Relaxed crystal structures

Ti2NbC (P63/mmc), relaxed in r2SCAN:
{"group": "P6_3/mmc", "cell": {"a": 3.002, "c": 14.771}, "sites": [["Ti", "4f", "1/3", "2/3", 0.5812], ["Nb", "2c", "1/3", "2/3", 0.25], ["C", "2a", 0, 0, 0]]}

Nb2HgC (P63/mmc), no spin, relaxed in r2SCAN:
{"group": "P6_3/mmc", "cell": {"a": 3.189, "c": 14.279}, "sites": [["Nb", "4f", "1/3", "2/3", 0.5816], ["Hg", "2c", "1/3", "2/3", 0.25], ["C", "2a", 0, 0, 0]]}

Nb2RhC (P63/mmc), relaxed in r2SCAN:
{"group": "P6_3/mmc", "cell": {"a": 3.089, "c": 13.478}, "sites": [["Nb", "4f", "1/3", "2/3", 0.5928], ["Rh", "2c", "1/3", "2/3", 0.25], ["C", "2a", 0, 0, 0]]}

Nb2CBi (P63/mmc), relaxed in r2SCAN:
{"group": "P6_3/mmc", "cell": {"a": 3.416, "c": 13.367}, "sites": [["Nb", "4f", "1/3", "2/3", 0.5774], ["Bi", "2c", "1/3", "2/3", 0.25], ["C", "2a", 0, 0, 0]]}

Nb2AgC (P63/mmc), relaxed in r2SCAN:
{"group": "P6_3/mmc", "cell": {"a": 3.124, "c": 14.368}, "sites": [["Nb", "4f", "1/3", "2/3", 0.5833], ["Ag", "2c", "1/3", "2/3", 0.25], ["C", "2a", 0, 0, 0]]}

Zr2NbC (P63/mmc), relaxed in r2SCAN:
{"group": "P6_3/mmc", "cell": {"a": 3.221, "c": 15.556}, "sites": [["Zr", "4f", "1/3", "2/3", 0.5855], ["Nb", "2c", "1/3", "2/3", 0.25], ["C", "2a", 0, 0, 0]]}
